Relaxed structures: P212121 Rb2S5(001) on P4/ncc Sr3SiO5(101)

2 cells of Rb2S5(001) on 1 of Sr3SiO5(101), with [010] along [010]; the film is strained by +1.2% and −2.4% in the plane and +0.6% along its normal. The learned potential PET-MAD placed the film on the substrate, for up to three pairs of terminations. DFT then relaxed up to 6 Å on each side of the interface, with the rest of the substrate held and the rest of the film rigid, and the same atoms of each slab alone.

The interface (70 O, 24 Rb, 60 S, 14 Si and 42 Sr atoms), relaxed in r2SCAN+rVV10:
210
Lattice="6.9025 0 0 0 12.8065 0 0 0 60.48" pbc="T T F"
O 3.534 3.871 7.333
O 4.79 8.494 7.573
O 1.488 1.2 7.705
Sr 1.462 4.569 7.859
O 2.409 6.963 8.164
Sr 4.686 11.008 8.206
O 5.939 0.323 8.325
Sr 3.76 1.854 8.403
O 6.424 3.02 8.55
Si 3.482 8.158 8.496
Si 0.165 1.524 8.568
Sr 4.738 5.146 8.74
O 2.616 9.567 8.703
Sr 0.108 8.036 8.764
Sr 1.379 11.719 8.973
O 6.867 5.875 9.806
O 3.454 12.253 9.81
O 4.155 7.676 9.929
O 0.629 1.247 10.139
O 2.54 3.96 10.058
O 5.985 10.261 10.125
Sr 5.593 0.062 11.044
Sr 2.205 6.45 10.991
O 4.439 2.294 11.123
O 0.827 8.516 11.129
Sr 0.039 3.459 11.258
Si 3.406 3.544 11.376
Si 0.044 9.915 11.421
Sr 3.406 9.89 11.356
O 1.066 11.172 11.506
Sr 2.171 0.564 11.836
O 4.243 4.891 11.778
Sr 5.581 6.952 11.783
O 2.375 3.058 12.548
O 3.451 7.875 12.703
O 6.178 9.651 12.844
O 4.176 12.027 12.866
O 0 0.997 13.007
O 1.076 5.813 13.162
Sr 4.731 1.924 13.933
O 6.178 3.948 13.938
Sr 1.28 8.327 13.933
O 2.375 10.541 14.234
Si 0 5.366 14.308
Sr 3.451 5.429 14.268
Sr 0 11.706 14.349
Si 3.451 11.769 14.308
O 5.826 6.595 14.383
O 2.726 0.381 14.679
Sr 1.28 2.405 14.684
Sr 4.731 8.808 14.684
O 4.527 11.322 15.455
O 3.451 3.332 15.61
O 0.725 5.108 15.751
O 2.726 7.484 15.773
O 0 9.26 15.914
O 5.826 1.27 16.069
Sr 5.623 3.784 16.84
Sr 2.172 10.187 16.84
O 0.725 12.211 16.845
O 4.527 5.997 17.141
Si 0 0.823 17.215
Sr 3.451 0.886 17.175
Si 3.451 7.226 17.215
O 1.076 2.051 17.29
Sr 0 7.163 17.256
Sr 2.172 4.265 17.591
O 4.176 8.644 17.585
Sr 5.623 10.668 17.591
O 2.375 6.779 18.362
O 3.451 11.595 18.517
O 6.178 0.565 18.658
O 4.176 2.941 18.68
O 0 4.717 18.821
O 1.076 9.534 18.976
Sr 4.731 5.644 19.747
Sr 1.28 12.048 19.747
O 6.178 7.668 19.752
O 2.375 1.454 20.048
Si 3.451 2.683 20.122
Si 0 9.086 20.122
Sr 3.451 9.15 20.082
Sr 0 2.62 20.163
O 5.826 10.315 20.197
O 2.726 4.101 20.492
Sr 1.28 6.125 20.498
Sr 4.731 12.528 20.498
O 4.527 2.236 21.269
O 3.451 7.052 21.424
O 0.004 0.225 21.618
O 0.725 8.828 21.565
O 2.726 11.204 21.587
O 5.801 4.928 21.94
Sr 2.194 1.103 22.612
O 0.849 3.191 22.612
Sr 5.629 7.484 22.574
O 4.525 9.69 22.94
Sr 3.395 4.554 23.029
Si 3.494 10.956 23.022
Si 0.017 4.518 23.061
Sr 6.893 10.99 23.05
O 0.989 5.836 23.174
O 4.277 12.36 23.292
Sr 5.683 1.606 23.404
Sr 2.189 8.035 23.378
O 4.141 6.66 24.233
O 2.504 10.576 24.286
O 0.796 0.43 24.413
O 3.445 2.289 24.52
O 6.275 4.132 24.521
O 6.899 8.497 24.73
Sr 4.794 9.197 25.483
O 6.105 11.35 25.509
Sr 1.37 2.837 25.743
O 2.623 4.999 25.678
Si 3.54 6.358 25.73
Sr 3.604 -0.001 25.817
Sr 0.257 6.293 25.778
Si 0.082 12.713 25.796
O 2.626 7.697 26.021
O 6.003 1.166 26.194
Sr 4.725 3.456 26.429
Sr 1.287 9.842 26.412
O 4.8 6.149 26.71
O 1.282 12.34 26.811
O 0.074 4.349 27.503
S 4.343 10.681 28.076
S 2.919 1.682 28.198
S 6.66 5.083 28.828
S 0.358 7.001 28.823
Rb 6.776 0.616 29.099
Rb 3.551 6.21 29.134
S 3.088 9.436 29.164
S 4.297 2.847 29.277
S 1.264 10.207 29.75
S 1.271 4.006 29.987
S 1.374 11.314 31.471
Rb 4.828 11.06 31.705
S 1.612 4.937 31.756
Rb 5.109 4.582 31.92
Rb 2.499 1.657 31.97
Rb 2.181 8.135 32.318
S 5.829 1.391 32.413
S 5.745 7.795 32.428
S 6.161 0.413 34.185
S 6.161 6.816 34.185
S 3.54 3.825 34.749
S 2.983 5.798 34.7
S 3.54 10.228 34.749
S 2.983 12.201 34.7
Rb 0.096 3.594 34.911
Rb 0.096 9.997 34.911
S 4.53 0.556 35.471
S 4.53 6.959 35.471
S 1.012 1.244 37.42
S 1.012 7.647 37.42
Rb 3.562 4.555 37.935
Rb 3.562 10.959 37.935
S 0.092 4.447 38.081
S 0.092 10.85 38.081
S 6.417 2.491 38.187
S 6.417 8.895 38.187
S 2.695 1.31 38.638
S 2.695 7.713 38.638
S 2.438 0.259 40.371
S 2.438 6.662 40.371
Rb 5.844 0.172 40.588
Rb 5.844 6.575 40.588
Rb 1.29 3.351 41.054
Rb 1.29 9.754 41.054
S 4.754 3.503 41.29
S 4.754 9.907 41.29
S 4.396 4.585 42.989
S 4.396 10.989 42.989
S 0.131 1.177 43.549
S 0.675 5.603 43.497
S 0.131 7.58 43.549
S 0.675 12.007 43.497
Rb 3.578 1.407 43.716
Rb 3.578 7.81 43.716
S 6.034 4.456 44.28
S 6.034 10.859 44.28
S 2.647 3.765 46.216
S 2.647 10.168 46.216
Rb 0.11 0.454 46.741
Rb 0.11 6.857 46.741
S 3.578 0.558 46.881
S 3.578 6.961 46.881
S 4.145 2.517 46.986
S 4.145 8.92 46.986
S 0.971 3.698 47.444
S 0.971 10.101 47.444
S 1.238 4.746 49.181
S 1.238 11.15 49.181
Rb 4.681 4.829 49.407
Rb 4.681 11.233 49.407
Rb 2.383 1.619 49.869
Rb 2.383 8.022 49.869
S 5.845 1.557 50.042
S 5.845 7.96 50.042
S 6.309 0.417 51.669
S 6.309 6.82 51.669
S 3.134 5.777 52.365
S 3.134 12.181 52.365
S 3.466 3.768 52.467
S 3.466 10.171 52.467
Rb 6.883 3.632 52.565
Rb 6.883 10.035 52.565
S 4.761 0.426 53.095
S 4.761 6.829 53.095

The strained slab of P212121 Rb2S5(001) alone (24 Rb and 60 S atoms), relaxed in r2SCAN+rVV10:
84
Lattice="6.9025 0 0 0 12.8065 0 0 0 38.4" pbc="T T F"
S 2.352 10.031 6.946
S 2.618 3.651 6.983
Rb 0.185 0.387 7.494
Rb 0.16 6.807 7.477
S 3.611 0.472 7.586
S 3.587 6.944 7.569
S 3.952 8.957 7.675
S 4.094 2.45 7.779
S 0.94 3.622 8.239
S 0.789 9.998 8.348
S 1.238 4.706 9.953
S 1.236 11.109 10.008
Rb 4.698 4.799 10.152
Rb 4.702 11.193 10.16
Rb 2.388 1.601 10.618
Rb 2.398 8.007 10.613
S 5.838 1.461 10.85
S 5.85 7.86 10.846
S 6.147 0.377 12.564
S 6.147 6.78 12.564
S 3.526 3.789 13.128
S 2.968 5.762 13.078
S 3.526 10.192 13.128
S 2.968 12.165 13.078
Rb 0.082 3.558 13.289
Rb 0.082 9.961 13.289
S 4.515 0.52 13.85
S 4.515 6.923 13.85
S 0.997 1.208 15.799
S 0.997 7.611 15.799
Rb 3.547 4.519 16.313
Rb 3.547 10.922 16.313
S 0.078 4.411 16.46
S 0.078 10.814 16.46
S 6.403 2.455 16.565
S 6.403 8.858 16.565
S 2.68 1.274 17.017
S 2.68 7.677 17.017
S 2.424 0.223 18.749
S 2.424 6.626 18.749
Rb 5.829 0.136 18.967
Rb 5.829 6.539 18.967
Rb 1.276 3.315 19.433
Rb 1.276 9.718 19.433
S 4.74 3.467 19.669
S 4.74 9.87 19.669
S 4.381 4.549 21.367
S 4.381 10.952 21.367
S 0.117 1.141 21.928
S 0.661 5.567 21.876
S 0.117 7.544 21.928
S 0.661 11.97 21.876
Rb 3.563 1.371 22.094
Rb 3.563 7.774 22.094
S 6.02 4.419 22.658
S 6.02 10.822 22.658
S 2.632 3.729 24.595
S 2.632 10.132 24.595
Rb 0.095 0.417 25.119
Rb 0.095 6.821 25.119
S 3.564 0.522 25.26
S 3.564 6.925 25.26
S 4.131 2.48 25.364
S 4.131 8.884 25.364
S 0.957 3.662 25.823
S 0.957 10.065 25.823
S 1.224 4.71 27.56
S 1.224 11.113 27.56
Rb 4.667 4.793 27.785
Rb 4.667 11.196 27.785
Rb 2.368 1.582 28.247
Rb 2.368 7.986 28.247
S 5.831 1.521 28.421
S 5.831 7.924 28.421
S 6.295 0.381 30.047
S 6.295 6.784 30.047
S 3.119 5.741 30.744
S 3.119 12.144 30.744
S 3.452 3.731 30.846
S 3.452 10.134 30.846
Rb 6.869 3.595 30.944
Rb 6.869 9.999 30.944
S 4.746 0.39 31.473
S 4.746 6.793 31.473

The interface (70 O, 24 Rb, 60 S, 14 Si and 42 Sr atoms), relaxed in r2SCAN+rVV10:
210
Lattice="6.9025 0 0 0 12.8065 0 0 0 60.48" pbc="T T F"
O 0.039 10.204 7.343
O 4.913 7.38 7.427
O 1.435 1.945 7.535
Sr 4.877 10.963 7.827
O 6.032 0.419 8.12
Sr 1.24 4.508 8.073
O 2.392 6.673 8.088
Sr 0.262 8.153 8.196
O 6.032 3.084 8.335
Si 3.61 7.797 8.299
O 3.035 9.324 8.309
Si 0.074 1.722 8.407
Sr 3.732 1.694 8.543
Sr 1.332 11.625 8.501
Sr 4.837 5.219 8.807
O 3.433 12.399 9.51
O 2.819 3.827 9.753
O 4.115 7.47 9.843
O 0.006 5.536 9.864
O 0.599 1.483 9.953
O 5.654 10.284 10.144
O 0.731 8.526 10.81
Sr 2.15 6.468 10.868
Sr 5.641 12.787 10.864
Sr 3.366 9.832 11.025
O 4.463 2.217 11.082
Si 3.455 3.498 11.24
Si 6.835 9.906 11.195
O 0.984 11.162 11.157
Sr 6.849 3.432 11.339
Sr 2.138 0.495 11.603
O 4.251 4.858 11.644
Sr 5.6 7.003 11.643
O 2.375 3.058 12.388
O 3.451 7.875 12.543
O 6.178 9.651 12.684
O 4.176 12.027 12.706
O 0 0.997 12.847
O 1.076 5.813 13.002
Sr 4.731 1.924 13.773
O 6.178 3.948 13.778
Sr 1.28 8.327 13.773
Si 0 5.366 14.148
Sr 3.451 5.429 14.108
O 2.375 10.541 14.074
Si 3.451 11.769 14.148
O 5.826 6.595 14.223
Sr 0 11.706 14.189
O 2.726 0.381 14.519
Sr 1.28 2.405 14.524
Sr 4.731 8.808 14.524
O 4.527 11.322 15.295
O 3.451 3.332 15.45
O 0.725 5.108 15.591
O 2.726 7.484 15.613
O 0 9.26 15.754
O 5.826 1.27 15.909
Sr 5.623 3.784 16.68
Sr 2.172 10.187 16.68
O 0.725 12.211 16.685
Sr 3.451 0.886 17.015
O 4.527 5.997 16.981
Si 0 0.823 17.055
O 1.076 2.051 17.13
Sr 0 7.163 17.096
Si 3.451 7.226 17.055
Sr 2.172 4.265 17.431
O 4.176 8.644 17.426
Sr 5.623 10.668 17.431
O 2.375 6.779 18.202
O 3.451 11.595 18.357
O 6.178 0.565 18.498
O 4.176 2.941 18.52
O 0 4.717 18.661
O 1.076 9.534 18.816
Sr 4.731 5.644 19.587
O 6.178 7.668 19.592
Sr 1.28 12.048 19.587
O 2.375 1.454 19.888
Sr 3.451 9.15 19.922
Sr 0 2.62 20.003
Si 3.451 2.683 19.962
Si 0 9.086 19.962
O 5.826 10.315 20.037
O 2.726 4.101 20.333
Sr 1.28 6.125 20.338
Sr 4.731 12.528 20.338
O 4.527 2.236 21.109
O 3.451 7.052 21.264
O 6.898 0.239 21.442
O 0.725 8.828 21.405
O 2.726 11.204 21.427
O 5.815 4.954 21.848
Sr 2.186 1.073 22.43
O 0.845 3.189 22.48
Sr 5.598 7.52 22.531
Sr 3.384 4.585 22.765
Si 0.057 4.539 22.934
O 4.454 9.666 22.913
Si 3.433 10.941 22.886
Sr 6.87 11.009 22.989
O 1.059 5.824 23.054
Sr 5.66 1.595 23.199
O 4.269 12.321 23.195
Sr 2.19 8.061 23.271
O 2.304 10.627 24.018
O 0.725 0.503 24.175
O 4.041 6.503 24.179
O 3.46 2.461 24.313
O 6.382 4.195 24.438
O 6.892 8.428 24.596
Sr 1.397 2.779 25.462
Sr 4.835 9.264 25.648
O 6.394 11.451 25.588
Si 0.163 0.129 25.677
Sr 0.281 6.345 25.689
Si 3.518 6.334 25.721
Sr 3.709 12.664 25.688
O 5.9 1.299 25.879
O 2.604 4.959 25.918
O 2.577 7.642 25.998
Sr 4.783 3.526 26.055
Sr 1.406 9.944 26.307
O 1.456 0.397 26.616
O 4.838 6.164 26.657
O 3.522 10.689 26.879
S 4.975 1.534 28.532
S 6.288 8.025 28.529
S 6.758 4.348 28.598
S 6.873 2.313 28.882
Rb 3.275 5.29 28.936
S 0.107 11.214 29.228
Rb 3.508 11.446 29.336
S 0.754 9.308 29.453
S 4.518 8.199 29.632
S 3.817 1.961 30.221
S 4.706 7.158 31.395
Rb 1.102 0.628 31.742
S 4.546 0.865 31.789
Rb 1.239 7.126 31.858
Rb 5.79 3.911 32.024
Rb 5.711 10.25 32.193
S 2.296 4.056 32.425
S 2.268 10.373 32.483
S 2.59 5.084 34.174
S 2.59 11.487 34.174
S 6.871 1.672 34.738
S 6.313 6.102 34.689
S 6.871 8.075 34.738
S 6.313 12.505 34.689
Rb 3.427 1.903 34.899
Rb 3.427 8.306 34.899
S 0.958 4.941 35.46
S 0.958 11.344 35.46
S 4.342 4.253 37.409
S 4.342 10.656 37.409
Rb 6.893 0.941 37.924
Rb 6.893 7.345 37.924
S 3.423 1.05 38.07
S 3.423 7.453 38.07
S 2.846 3.006 38.175
S 2.846 9.409 38.175
S 6.025 4.187 38.627
S 6.025 10.59 38.627
S 5.769 5.238 40.36
S 5.769 11.641 40.36
Rb 2.272 5.325 40.577
Rb 2.272 11.728 40.577
Rb 4.621 2.146 41.043
Rb 4.621 8.549 41.043
S 1.183 1.993 41.279
S 1.183 8.397 41.279
S 0.824 0.911 42.978
S 0.824 7.315 42.978
S 3.462 4.32 43.538
S 4.006 6.297 43.486
S 3.462 10.723 43.538
S 4.006 12.7 43.486
Rb 0.006 4.09 43.705
Rb 0.006 10.493 43.705
S 2.463 1.041 44.269
S 2.463 7.445 44.269
S 5.977 1.732 46.205
S 5.977 8.135 46.205
Rb 3.44 5.043 46.73
Rb 3.44 11.446 46.73
S 0.007 4.939 46.87
S 0.007 11.342 46.87
S 0.573 2.98 46.975
S 0.573 9.384 46.975
S 4.302 1.799 47.433
S 4.302 8.202 47.433
S 4.569 0.75 49.17
S 4.569 7.154 49.17
Rb 1.109 0.667 49.396
Rb 1.109 7.071 49.396
Rb 5.713 3.878 49.858
Rb 5.713 10.281 49.858
S 2.274 3.94 50.031
S 2.274 10.343 50.031
S 2.738 5.08 51.658
S 2.738 11.483 51.658
S 6.464 6.123 52.354
S 6.464 12.526 52.354
S 6.797 1.729 52.456
S 6.797 8.133 52.456
Rb 3.311 1.865 52.554
Rb 3.311 8.268 52.554
S 1.189 5.071 53.083
S 1.189 11.474 53.083
